Relaxed structures from a DFT study of an adatom of Ti on free-standing monolayer 2H-MoS2

They can include metastable forms and reference structures, such as a clean host or a free molecule. Learned potentials proposed many of the starting structures, and made any amorphous part.

A slab (Mo36S72Ti, charge -1, net moment 3 μB), relaxed in r2SCAN+rVV10:
109
Lattice="19.0338 0 0 -9.5169 16.4837 0 0 0 19" pbc="T T F"
S 3.181 1.836 7.325
S 6.355 1.832 7.327
S 9.534 1.834 7.344
S 1.583 4.598 7.331
S 4.765 4.586 7.326
S 7.945 4.586 7.339
S -0.01 7.326 7.344
S 3.173 7.337 7.329
S 6.356 7.339 7.344
S -1.594 10.068 7.345
S 1.583 10.076 7.338
S -3.177 12.811 7.344
S 0.001 12.816 7.338
S -4.743 15.555 7.331
S -1.576 15.562 7.329
S 12.713 1.831 7.385
S -0.015 1.873 7.367
S -1.6 4.568 7.377
S 11.118 4.58 7.364
S 14.284 4.557 7.393
S -3.18 7.319 7.366
S 9.526 7.337 7.364
S 12.689 7.325 7.373
S -4.768 10.069 7.367
S 4.761 10.083 7.35
S 7.943 10.092 7.385
S 11.089 10.091 7.393
S -6.361 12.813 7.377
S 3.182 12.825 7.362
S 6.367 12.848 7.434
S -7.903 15.533 7.367
S 1.597 15.564 7.35
S 4.794 15.573 7.434
S 15.869 1.783 7.457
S 9.479 12.85 7.456
S 7.952 15.58 7.545
Mo 3.209 0.003 8.888
Mo 0.112 0.065 8.883
Mo 7.937 2.749 8.888
Mo 11.106 2.747 8.918
Mo 1.608 2.777 8.888
Mo 4.769 2.753 8.88
Mo -3.169 5.501 8.936
Mo 0.002 5.504 8.907
Mo 3.178 5.509 8.882
Mo 6.349 5.498 8.888
Mo 9.522 5.497 8.91
Mo 12.692 5.494 8.931
Mo -4.757 8.242 8.925
Mo -1.587 8.244 8.907
Mo 1.584 8.244 8.891
Mo 4.754 8.242 8.894
Mo 7.933 8.243 8.918
Mo 11.105 8.243 8.931
Mo -6.337 10.987 8.936
Mo -3.17 10.986 8.908
Mo -0.005 10.986 8.895
Mo 3.161 10.984 8.905
Mo 6.33 10.97 8.934
Mo -4.749 13.733 8.907
Mo -1.585 13.732 8.891
Mo 1.576 13.729 8.905
Mo -3.157 16.481 8.882
Mo -0.001 16.479 8.894
Mo 3.149 16.479 8.934
Mo 14.275 2.74 8.971
Mo -1.588 2.769 8.96
Mo 9.511 10.99 8.971
Mo -7.913 13.722 8.96
Mo 4.732 13.72 8.964
Mo 7.897 13.727 9.063
Mo 6.321 16.457 9.064
S 3.195 1.844 10.439
S 6.35 1.832 10.436
S 1.608 4.601 10.449
S 4.763 4.582 10.436
S 7.926 4.575 10.449
S 3.171 7.327 10.445
S -4.728 15.575 10.449
S -1.585 15.565 10.445
S 9.507 1.827 10.453
S 12.665 1.828 10.497
S 0.039 1.906 10.54
S -1.574 4.614 10.492
S 11.096 4.578 10.474
S 14.275 4.592 10.5
S -3.165 7.339 10.48
S 0.007 7.334 10.457
S 6.336 7.319 10.453
S 9.514 7.32 10.474
S 12.692 7.327 10.484
S 4.732 10.05 10.468
S -4.743 10.072 10.48
S -1.582 10.075 10.46
S 1.575 10.066 10.452
S 7.916 10.053 10.497
S 11.114 10.065 10.5
S 6.276 12.743 10.53
S -6.308 12.813 10.492
S -3.161 12.822 10.457
S -0.012 12.814 10.453
S 3.131 12.796 10.483
S 4.657 15.546 10.53
S -7.847 15.564 10.541
S 1.553 15.556 10.468
S 15.864 1.858 10.553
S 9.541 12.808 10.553
S 7.484 15.309 10.989
Ti 9.336 16.38 11.675

A slab (Mo36S72Ti, charge -1, net moment 1 μB), relaxed in r2SCAN+rVV10:
109
Lattice="19.0338 0 0 -9.5169 16.4837 0 0 0 19" pbc="T T F"
S 7.933 15.802 7.597
S 3.179 1.82 7.749
S 12.684 1.82 7.749
S 0.027 1.895 7.703
S 15.836 1.895 7.702
S -1.586 4.615 7.712
S 1.603 4.603 7.731
S 14.259 4.604 7.731
S -3.181 7.342 7.733
S 0.008 7.342 7.733
S -1.586 10.075 7.736
S -3.176 12.812 7.739
S 0.004 12.812 7.739
S -1.586 15.567 7.741
S 6.347 1.832 7.75
S 9.515 1.831 7.751
S 4.774 4.587 7.766
S 7.931 4.589 7.781
S 11.088 4.586 7.766
S 3.19 7.336 7.773
S 6.371 7.348 7.834
S 9.491 7.348 7.834
S 12.671 7.336 7.773
S -4.778 10.074 7.767
S 1.605 10.073 7.768
S -6.372 12.808 7.827
S 3.2 12.807 7.828
S -7.925 15.504 7.796
S 4.754 15.502 7.797
S -4.769 15.562 7.755
S 1.598 15.561 7.756
S 4.799 10.076 7.878
S 11.062 10.077 7.877
S 6.306 12.736 7.906
S 9.552 12.739 7.907
S 7.93 10.116 7.987
Mo 7.926 13.956 9.051
Mo 0.008 0.081 9.253
Mo 15.857 0.082 9.252
Mo 4.76 2.742 9.307
Mo 7.931 2.74 9.314
Mo 11.103 2.742 9.306
Mo -1.586 2.789 9.261
Mo 1.594 2.778 9.285
Mo 14.269 2.778 9.285
Mo -3.173 5.509 9.281
Mo 0.001 5.509 9.281
Mo 3.17 5.493 9.312
Mo 6.345 5.484 9.348
Mo 9.517 5.484 9.348
Mo 12.692 5.494 9.311
Mo -4.75 8.237 9.314
Mo -1.586 8.243 9.289
Mo 1.577 8.237 9.314
Mo -3.166 10.982 9.301
Mo -0.007 10.982 9.302
Mo -4.733 13.731 9.315
Mo -1.586 13.729 9.291
Mo 1.56 13.731 9.316
Mo -6.348 16.479 9.318
Mo -3.172 16.48 9.301
Mo 0.001 16.479 9.301
Mo 3.177 16.479 9.318
Mo 4.743 8.21 9.376
Mo 7.931 8.225 9.445
Mo 11.119 8.211 9.376
Mo -6.317 10.965 9.376
Mo 3.144 10.964 9.377
Mo 4.739 13.693 9.443
Mo 11.122 13.695 9.441
Mo 6.295 10.944 9.547
Mo 9.566 10.945 9.545
S -0.001 1.884 10.825
S 15.863 1.884 10.825
S -1.586 4.595 10.832
S -1.586 15.56 10.85
S 7.931 15.649 10.765
S 3.164 1.84 10.855
S 6.342 1.82 10.861
S 9.52 1.82 10.861
S 12.699 1.839 10.854
S 7.931 4.55 10.891
S 1.574 4.589 10.851
S 4.744 4.558 10.875
S 11.119 4.558 10.875
S 14.288 4.589 10.851
S -3.157 7.32 10.852
S -0.015 7.32 10.852
S 3.131 7.292 10.892
S 6.319 7.276 10.947
S 9.543 7.276 10.946
S 12.73 7.293 10.891
S -4.709 10.051 10.889
S -1.587 10.064 10.853
S 1.536 10.051 10.89
S -6.237 12.813 10.916
S -3.147 12.812 10.859
S -0.026 12.812 10.859
S 3.063 12.812 10.917
S -7.954 15.611 10.879
S -4.751 15.571 10.865
S 1.58 15.571 10.865
S 4.785 15.611 10.878
S 4.653 9.967 10.977
S 11.207 9.969 10.976
S 7.932 10.016 11.061
S 5.842 12.538 11.397
S 10.017 12.541 11.395
Ti 7.929 13.398 11.403

A slab (Mo36S72Ti, charge -2, net moment 2 μB), relaxed in r2SCAN+rVV10:
109
Lattice="19.0338 0 0 -9.5169 16.4837 0 0 0 19" pbc="T T F"
S 3.161 1.824 7.42
S 6.341 1.825 7.384
S 9.52 1.825 7.384
S 12.7 1.824 7.419
S 1.576 4.572 7.42
S 4.751 4.575 7.38
S 7.931 4.574 7.369
S 11.111 4.575 7.38
S 14.286 4.571 7.419
S -3.166 7.309 7.404
S -0.006 7.309 7.404
S 3.164 7.324 7.385
S 6.342 7.328 7.37
S 9.519 7.328 7.369
S 12.698 7.324 7.385
S -4.757 10.075 7.391
S -1.586 10.066 7.395
S 1.585 10.074 7.391
S 4.754 10.081 7.386
S 7.931 10.08 7.38
S 11.108 10.081 7.385
S -6.356 12.833 7.405
S -3.176 12.823 7.395
S 0.004 12.823 7.395
S 3.184 12.832 7.405
S 6.346 12.834 7.422
S 9.516 12.834 7.422
S -4.776 15.571 7.405
S -1.586 15.564 7.391
S 1.603 15.571 7.405
S -0.001 1.83 7.499
S 15.862 1.831 7.497
S -1.586 4.52 7.473
S -7.979 15.597 7.474
S 4.807 15.597 7.473
S 7.931 15.567 7.501
Mo 4.767 2.749 8.946
Mo 7.931 2.746 8.929
Mo 11.094 2.749 8.945
Mo 3.179 5.5 8.946
Mo 6.346 5.495 8.923
Mo 9.515 5.495 8.923
Mo 12.683 5.5 8.945
Mo -4.754 8.242 8.945
Mo 1.582 8.242 8.946
Mo 4.758 8.241 8.929
Mo 7.931 8.239 8.923
Mo 11.104 8.242 8.929
Mo -6.341 10.991 8.946
Mo -3.171 10.989 8.945
Mo -0.001 10.989 8.945
Mo 3.168 10.991 8.946
Mo 6.343 10.979 8.947
Mo 9.518 10.979 8.947
Mo -1.586 13.734 8.945
Mo -3.172 16.481 8.946
Mo -0.001 16.481 8.945
Mo 3.183 0.006 8.981
Mo 12.679 0.006 8.98
Mo 15.915 0.032 9.042
Mo 18.98 0.031 9.043
Mo 17.446 2.683 9.041
Mo 1.625 2.769 8.997
Mo 14.237 2.768 8.997
Mo 0.011 5.501 8.981
Mo 15.851 5.501 8.98
Mo -1.586 8.24 8.955
Mo -4.759 13.736 8.955
Mo 1.586 13.736 8.955
Mo 4.757 13.724 8.981
Mo 7.931 13.692 9.001
Mo 11.104 13.724 8.982
S 3.225 1.838 10.53
S 6.359 1.834 10.492
S 9.503 1.834 10.491
S 12.637 1.838 10.53
S -1.586 4.582 10.532
S 1.619 4.619 10.53
S 4.775 4.588 10.491
S 7.931 4.581 10.476
S 11.087 4.588 10.491
S 14.243 4.619 10.529
S -3.174 7.342 10.516
S 0.001 7.342 10.517
S 3.181 7.334 10.491
S 6.348 7.324 10.476
S 9.514 7.324 10.476
S 12.681 7.334 10.491
S -4.757 10.074 10.499
S -1.586 10.075 10.5
S 1.585 10.074 10.499
S 4.753 10.061 10.492
S 7.931 10.052 10.492
S 11.109 10.061 10.491
S -6.33 12.809 10.517
S -3.167 12.818 10.501
S -0.005 12.818 10.501
S 3.159 12.809 10.516
S 6.324 12.772 10.53
S 9.537 12.771 10.53
S -7.925 15.566 10.534
S -4.743 15.562 10.516
S -1.586 15.565 10.499
S 1.571 15.562 10.516
S 4.753 15.566 10.533
S 0.176 1.933 10.782
S 15.686 1.933 10.779
S 7.931 15.362 10.781
Ti 17.448 0.914 11.631

A slab (Mo36S72Ti, charge -2, net moment 4 μB), relaxed in r2SCAN+rVV10:
109
Lattice="19.0338 0 0 -9.5169 16.4837 0 0 0 19" pbc="T T F"
S 7.935 4.574 7.345
S 6.344 7.327 7.344
S 9.523 7.325 7.345
S 3.163 1.828 7.401
S 6.343 1.823 7.362
S 9.522 1.821 7.365
S 12.703 1.819 7.405
S 1.58 4.581 7.394
S 4.755 4.575 7.356
S 11.114 4.572 7.364
S 14.292 4.573 7.405
S -3.165 7.31 7.393
S -0.007 7.311 7.392
S 3.166 7.328 7.36
S 12.7 7.327 7.366
S -4.756 10.076 7.373
S -1.588 10.071 7.377
S 1.582 10.076 7.371
S 4.754 10.078 7.36
S 7.933 10.078 7.357
S 11.11 10.079 7.363
S -6.359 12.835 7.388
S -3.18 12.825 7.377
S 0.001 12.823 7.377
S 3.182 12.835 7.393
S 6.341 12.827 7.395
S 9.516 12.83 7.402
S -4.779 15.572 7.388
S -1.588 15.564 7.372
S 1.604 15.57 7.393
S -0.003 1.834 7.494
S 15.885 1.818 7.525
S -1.583 4.528 7.47
S -7.987 15.599 7.468
S 4.804 15.59 7.471
S 7.928 15.573 7.499
Mo 7.93 2.749 8.906
Mo 11.095 2.743 8.927
Mo 4.775 2.751 8.921
Mo 3.183 5.504 8.922
Mo 6.352 5.495 8.897
Mo 9.515 5.495 8.9
Mo 12.688 5.503 8.927
Mo -4.754 8.246 8.928
Mo -1.589 8.249 8.939
Mo 1.588 8.244 8.924
Mo 4.759 8.242 8.903
Mo 7.934 8.235 8.898
Mo 11.101 8.242 8.907
Mo -6.343 10.991 8.926
Mo -3.171 10.992 8.927
Mo -0.004 10.991 8.926
Mo 3.172 10.987 8.924
Mo 6.342 10.976 8.922
Mo 9.522 10.973 8.922
Mo -4.762 13.739 8.938
Mo -1.588 13.734 8.927
Mo 1.578 13.736 8.939
Mo -3.174 16.482 8.925
Mo -0.002 16.478 8.927
Mo 3.184 0.007 8.965
Mo 12.676 0.002 8.974
Mo 18.98 0.036 9.039
Mo 1.625 2.79 8.972
Mo 14.225 2.776 8.98
Mo 0.023 5.501 8.969
Mo 15.853 5.505 8.974
Mo 4.764 13.714 8.97
Mo 7.916 13.682 8.974
Mo 11.103 13.721 8.966
Mo -1.555 2.717 9.071
Mo 6.381 16.473 9.073
S 6.35 7.323 10.45
S 3.227 1.848 10.503
S 6.359 1.836 10.469
S 9.501 1.834 10.47
S 12.633 1.839 10.515
S -1.58 4.621 10.542
S 1.633 4.628 10.516
S 4.781 4.59 10.465
S 7.933 4.583 10.452
S 11.086 4.588 10.466
S 14.24 4.623 10.515
S 0.008 7.349 10.495
S 3.186 7.338 10.467
S 9.514 7.322 10.453
S 12.679 7.339 10.471
S -3.176 7.352 10.501
S 7.932 10.047 10.465
S -4.758 10.077 10.48
S -1.586 10.083 10.484
S 1.586 10.074 10.476
S 4.755 10.055 10.467
S 11.107 10.059 10.47
S -6.332 12.808 10.498
S -3.171 12.82 10.483
S -0.009 12.816 10.484
S 3.156 12.802 10.495
S 6.326 12.756 10.516
S 9.531 12.764 10.505
S 4.722 15.542 10.544
S -7.922 15.563 10.522
S -4.742 15.564 10.497
S -1.589 15.567 10.479
S 1.561 15.559 10.5
S 15.715 1.915 10.708
S 0.17 1.953 10.728
S 7.906 15.358 10.733
Ti 17.474 0.899 11.656

A slab (Mo36S72Ti, charge -2, net moment 2 μB), relaxed in r2SCAN+rVV10:
109
Lattice="19.0338 0 0 -9.5169 16.4837 0 0 0 19" pbc="T T F"
S 6.342 1.827 7.449
S 4.754 4.578 7.449
S 3.175 7.349 7.45
S -1.564 15.557 7.45
S 3.148 1.817 7.478
S 9.532 1.835 7.468
S 12.711 1.836 7.521
S -0.052 1.928 7.496
S -1.613 4.58 7.522
S 1.576 4.624 7.451
S 7.938 4.582 7.462
S 11.115 4.581 7.494
S 14.279 4.561 7.532
S -3.182 7.32 7.501
S -0.013 7.336 7.471
S 6.356 7.336 7.468
S 9.525 7.334 7.494
S 12.686 7.324 7.507
S -4.768 10.066 7.501
S -1.591 10.07 7.472
S 1.592 10.084 7.462
S 4.773 10.095 7.478
S 7.946 10.089 7.521
S 11.09 10.084 7.532
S -6.356 12.796 7.522
S -3.169 12.803 7.471
S 0.013 12.819 7.462
S 3.198 12.835 7.498
S -7.873 15.473 7.496
S -4.724 15.536 7.452
S 1.612 15.568 7.478
S 15.866 1.787 7.619
S 9.481 12.846 7.619
S 6.389 12.86 7.59
S 4.815 15.585 7.59
S 8.031 15.625 7.808
Mo 0.307 0.176 9.035
Mo 4.755 2.745 9.002
Mo 7.927 2.744 9.007
Mo 11.099 2.75 9.046
Mo 1.559 2.83 9.023
Mo 0.002 5.522 9.039
Mo 3.178 5.522 9.001
Mo 6.34 5.492 9.007
Mo 9.515 5.493 9.034
Mo 4.757 8.248 9.015
Mo 7.932 8.236 9.046
Mo -1.587 8.252 9.035
Mo 1.587 8.253 9.012
Mo -3.163 10.982 9.035
Mo 0.002 10.99 9.018
Mo 3.17 10.988 9.031
Mo -4.733 13.724 9.039
Mo -1.575 13.73 9.012
Mo 1.584 13.734 9.031
Mo -6.287 16.418 9.023
Mo -3.145 16.474 9.001
Mo 0.005 16.478 9.015
Mo 12.669 0.001 9.071
Mo -1.614 2.798 9.121
Mo 14.261 2.752 9.114
Mo -3.177 5.511 9.075
Mo 12.686 5.496 9.063
Mo -4.758 8.241 9.057
Mo 11.103 8.237 9.063
Mo -6.332 10.975 9.075
Mo 6.336 10.97 9.072
Mo 9.514 10.973 9.114
Mo -7.9 13.685 9.121
Mo 4.742 13.726 9.11
Mo 7.91 13.706 9.231
Mo 6.309 16.48 9.231
S 3.173 1.831 10.548
S 6.339 1.827 10.552
S 9.496 1.826 10.572
S 12.648 1.833 10.631
S 1.613 4.639 10.581
S 4.753 4.575 10.551
S 7.915 4.569 10.566
S 11.086 4.578 10.6
S 14.263 4.604 10.637
S -1.581 4.651 10.637
S -3.164 7.35 10.611
S 3.173 7.338 10.563
S 6.331 7.31 10.572
S 9.508 7.311 10.6
S 12.689 7.325 10.614
S 0.011 7.353 10.583
S 4.733 10.048 10.593
S 7.912 10.035 10.631
S 11.12 10.048 10.637
S -4.733 10.068 10.611
S -1.573 10.08 10.585
S 1.582 10.071 10.573
S -6.279 12.787 10.637
S -3.143 12.815 10.583
S -0.004 12.817 10.573
S 3.131 12.796 10.612
S -4.692 15.561 10.581
S -1.575 15.562 10.563
S 1.552 15.558 10.593
S 15.837 1.872 10.708
S 0.025 2.008 10.719
S 6.271 12.723 10.678
S 9.541 12.778 10.708
S -7.763 15.499 10.719
S 4.638 15.552 10.678
S 7.447 15.288 11.153
Ti 9.323 16.371 11.551

A slab (Mo36S72Ti, charge -2, net moment 6 μB), relaxed in r2SCAN+rVV10:
109
Lattice="19.0338 0 0 -9.5169 16.4837 0 0 0 19" pbc="T T F"
S 3.168 1.822 7.338
S 6.345 1.821 7.3
S 9.52 1.821 7.3
S 12.697 1.822 7.339
S 1.576 4.579 7.339
S 4.753 4.575 7.296
S 7.933 4.575 7.279
S 11.112 4.575 7.297
S 14.289 4.579 7.339
S -3.161 7.306 7.34
S -0.008 7.307 7.34
S 3.163 7.331 7.3
S 6.343 7.329 7.279
S 9.523 7.329 7.279
S 12.702 7.331 7.301
S -4.751 10.077 7.316
S -1.584 10.069 7.323
S 1.582 10.077 7.315
S 4.751 10.081 7.3
S 7.933 10.082 7.297
S 11.114 10.081 7.301
S -6.355 12.839 7.34
S -3.174 12.823 7.323
S 0.006 12.823 7.323
S 3.186 12.839 7.34
S 6.341 12.831 7.339
S 9.525 12.831 7.339
S -4.778 15.57 7.34
S -1.584 15.562 7.315
S 1.61 15.57 7.34
S -1.584 4.52 7.43
S -7.98 15.598 7.43
S 4.811 15.597 7.43
S -0.02 1.819 7.472
S 15.885 1.819 7.473
S 7.933 15.594 7.473
Mo 7.932 2.749 8.842
Mo 6.352 5.498 8.832
Mo 9.513 5.498 8.832
Mo 4.761 8.241 8.842
Mo 7.933 8.236 8.832
Mo 11.103 8.241 8.842
Mo 3.188 0.013 8.921
Mo 6.348 -0.001 8.868
Mo 9.517 -0.001 8.868
Mo 12.677 0.013 8.921
Mo 4.776 2.747 8.86
Mo 11.09 2.747 8.861
Mo 1.644 2.78 8.906
Mo 14.22 2.78 8.907
Mo 0.02 5.5 8.921
Mo 3.181 5.508 8.86
Mo 12.684 5.509 8.861
Mo 15.846 5.5 8.921
Mo -4.756 8.245 8.868
Mo -1.584 8.247 8.886
Mo 1.588 8.244 8.868
Mo -6.34 10.989 8.868
Mo -3.167 10.992 8.873
Mo -0.002 10.992 8.872
Mo 3.172 10.988 8.868
Mo 6.338 10.977 8.861
Mo 9.527 10.977 8.861
Mo -4.752 13.734 8.886
Mo -1.584 13.733 8.872
Mo 1.583 13.734 8.886
Mo 4.765 13.718 8.921
Mo 7.933 13.672 8.907
Mo 11.101 13.719 8.921
Mo 15.885 0.013 9.047
Mo 19.014 0.013 9.048
Mo 17.45 2.722 9.048
S 6.364 1.839 10.409
S 9.501 1.839 10.409
S 4.783 4.592 10.399
S 7.932 4.586 10.386
S 11.082 4.592 10.399
S 3.189 7.338 10.409
S 6.352 7.323 10.386
S 9.513 7.323 10.387
S 12.676 7.338 10.409
S -3.18 7.35 10.442
S 0.011 7.35 10.442
S 7.933 10.047 10.399
S -4.757 10.074 10.421
S -1.584 10.082 10.431
S 1.588 10.073 10.421
S 4.758 10.055 10.409
S 11.108 10.055 10.409
S -6.327 12.801 10.442
S -3.163 12.817 10.431
S -0.005 12.817 10.431
S 3.158 12.801 10.442
S -4.731 15.565 10.442
S -1.584 15.569 10.421
S 1.562 15.564 10.442
S 3.236 1.854 10.454
S 12.628 1.853 10.455
S -1.584 4.633 10.506
S 1.638 4.622 10.454
S 14.228 4.622 10.455
S 6.334 12.756 10.455
S 9.531 12.757 10.455
S -7.882 15.541 10.506
S 4.713 15.541 10.505
S 0.156 1.92 10.642
S 15.708 1.921 10.641
S 7.932 15.389 10.64
Ti 17.448 0.914 11.721

A slab (Mo36S72Ti, charge +1, net moment 1 μB), relaxed in HSE06:
109
Lattice="18.902 0 0 -9.451 16.3696 0 0 0 19" pbc="T T F"
S 0.005 1.821 6.87
S 6.295 1.827 6.899
S 9.451 1.826 6.904
S 12.605 1.833 6.91
S 15.739 1.827 6.885
S 3.118 1.852 6.896
S 1.588 4.502 6.897
S 4.726 4.547 6.901
S 7.876 4.55 6.904
S 14.172 4.546 6.906
S -1.574 4.555 6.861
S 11.025 4.551 6.907
S -3.15 7.275 6.897
S 0.009 7.27 6.894
S 3.155 7.266 6.899
S 6.303 7.273 6.904
S 9.451 7.275 6.906
S 12.601 7.277 6.904
S -4.725 10.004 6.901
S -1.571 10.003 6.895
S 1.583 10.003 6.898
S 4.732 10 6.904
S 7.879 10.001 6.907
S 11.028 10.003 6.904
S -6.3 12.731 6.897
S -3.148 12.735 6.895
S 0.007 12.736 6.898
S 3.162 12.735 6.903
S 6.315 12.728 6.91
S 9.448 12.728 6.906
S 7.877 15.445 6.885
S -7.868 15.457 6.861
S -4.726 15.47 6.894
S -1.571 15.467 6.898
S 1.583 15.468 6.903
S 4.736 15.466 6.907
Mo 0.013 0.01 8.38
Mo 3.134 0.019 8.431
Mo 6.299 0.007 8.444
Mo 9.454 0.005 8.449
Mo 15.771 0.011 8.441
Mo -1.56 2.734 8.381
Mo 4.715 2.733 8.448
Mo 0.008 5.432 8.431
Mo 3.149 5.445 8.448
Mo -3.14 5.45 8.441
Mo -4.722 8.184 8.45
Mo -1.571 8.18 8.441
Mo 1.58 8.179 8.444
Mo -6.299 10.916 8.45
Mo -3.147 10.915 8.444
Mo 0.005 10.913 8.443
Mo 3.156 10.912 8.449
Mo -4.727 13.647 8.441
Mo -1.572 13.646 8.443
Mo 1.583 13.646 8.448
Mo -7.876 13.653 8.441
Mo 12.611 0.009 8.454
Mo 1.533 2.704 8.456
Mo 7.871 2.732 8.451
Mo 11.025 2.734 8.457
Mo 14.177 2.744 8.462
Mo 6.3 5.456 8.453
Mo 9.45 5.458 8.455
Mo 12.602 5.462 8.455
Mo 4.726 8.179 8.451
Mo 7.877 8.183 8.455
Mo 11.028 8.185 8.453
Mo 6.305 10.909 8.457
Mo 9.456 10.91 8.455
Mo 4.738 13.645 8.454
Mo 7.89 13.633 8.462
S 3.12 1.816 9.985
S 6.291 1.82 9.996
S 9.445 1.821 10
S 12.596 1.826 10.003
S 15.779 1.83 10.009
S -1.54 4.513 9.974
S 1.558 4.522 9.985
S 4.723 4.545 10.002
S 7.873 4.547 10.002
S 11.025 4.552 10.005
S 14.181 4.568 10
S -3.139 7.269 9.993
S 0.006 7.26 9.983
S 3.147 7.266 9.996
S 6.3 7.273 10.002
S 9.452 7.276 10.003
S 12.605 7.281 10.001
S -4.719 10.007 9.995
S -1.57 10.001 9.989
S 1.577 10 9.992
S 4.725 9.997 10
S 7.88 9.999 10.005
S 11.033 10.003 10.001
S -6.3 12.744 9.993
S -3.15 12.737 9.989
S 0.003 12.733 9.991
S 3.156 12.733 9.997
S 6.305 12.724 10.003
S 9.471 12.725 10
S -7.887 15.507 9.974
S -4.736 15.473 9.982
S -1.577 15.463 9.992
S 1.579 15.464 9.997
S 4.739 15.468 9.994
S 7.9 15.478 10.01
Ti 18.086 1.349 10.747
S 0.5 2.109 12.139

A slab (Mo36S72Ti, net moment 4 μB), relaxed in HSE06:
109
Lattice="18.902 0 0 -9.451 16.3696 0 0 0 19" pbc="T T F"
S 3.166 1.831 7.205
S 6.309 1.822 7.192
S 9.457 1.821 7.188
S 12.607 1.821 7.203
S 15.753 1.819 7.229
S -1.574 4.526 7.224
S 1.579 4.54 7.21
S 14.181 4.544 7.208
S 4.732 4.554 7.195
S 7.882 4.553 7.189
S 11.032 4.551 7.194
S -3.15 7.271 7.201
S -0.002 7.265 7.203
S 3.15 7.276 7.193
S 6.306 7.282 7.192
S 9.455 7.282 7.196
S 12.603 7.278 7.199
S -4.729 10.006 7.202
S -1.578 10 7.195
S 1.573 10 7.192
S 4.725 10.004 7.195
S 7.881 10.011 7.209
S 11.024 10.012 7.212
S -6.317 12.742 7.225
S -3.158 12.733 7.2
S -0.003 12.729 7.19
S 3.151 12.731 7.197
S 6.305 12.733 7.22
S 9.45 12.738 7.237
S -4.725 15.465 7.204
S -1.573 15.458 7.189
S 1.575 15.458 7.191
S 4.725 15.461 7.214
S 0.007 1.788 7.273
S -7.89 15.478 7.268
S 7.868 15.457 7.259
Mo 6.313 0.001 8.742
Mo 9.451 0 8.736
Mo 4.745 2.739 8.748
Mo 7.886 2.733 8.736
Mo 11.026 2.731 8.741
Mo 3.156 5.465 8.746
Mo 6.309 5.463 8.738
Mo 9.455 5.46 8.74
Mo 12.601 5.46 8.747
Mo -4.724 8.185 8.748
Mo -1.575 8.184 8.747
Mo 1.575 8.184 8.743
Mo 4.726 8.185 8.741
Mo 7.878 8.185 8.746
Mo 11.028 8.185 8.749
Mo -3.149 10.912 8.746
Mo -0.002 10.911 8.739
Mo 3.145 10.91 8.742
Mo -1.574 13.64 8.739
Mo 1.57 13.638 8.74
Mo 3.138 16.368 8.749
Mo 3.191 0.04 8.759
Mo 15.718 0.011 8.783
Mo 1.629 2.736 8.765
Mo 14.17 2.73 8.764
Mo 17.301 2.722 8.788
Mo -3.15 5.46 8.757
Mo 0.003 5.454 8.761
Mo -6.296 10.911 8.758
Mo 6.293 10.905 8.754
Mo 9.45 10.91 8.77
Mo -4.722 13.644 8.759
Mo 4.714 13.635 8.76
Mo 7.866 13.615 8.794
Mo 11.015 13.626 8.793
Mo 9.416 16.335 8.823
S 3.197 1.843 10.317
S 6.322 1.824 10.288
S 9.452 1.819 10.285
S 12.585 1.819 10.298
S 15.721 1.828 10.333
S 7.882 4.55 10.285
S 11.024 4.549 10.29
S -1.581 4.562 10.312
S 1.593 4.563 10.305
S 4.741 4.561 10.29
S 14.169 4.557 10.303
S -3.149 7.282 10.298
S 0.002 7.281 10.296
S 3.153 7.281 10.291
S 6.302 7.276 10.289
S 9.452 7.273 10.292
S 12.603 7.276 10.296
S -4.717 10 10.298
S -1.573 10.004 10.291
S 1.571 10.002 10.289
S 4.714 9.995 10.293
S 7.868 9.991 10.303
S 11.033 9.993 10.306
S -6.283 12.718 10.313
S -3.141 12.73 10.294
S -0.003 12.729 10.287
S 3.133 12.723 10.295
S 6.269 12.702 10.315
S 9.447 12.707 10.34
S -4.697 15.466 10.302
S -1.567 15.459 10.287
S 1.563 15.456 10.289
S 4.683 15.452 10.311
S 0.02 1.861 10.362
S 7.743 15.393 10.433
S -7.802 15.45 10.376
Ti 9.411 16.315 11.812
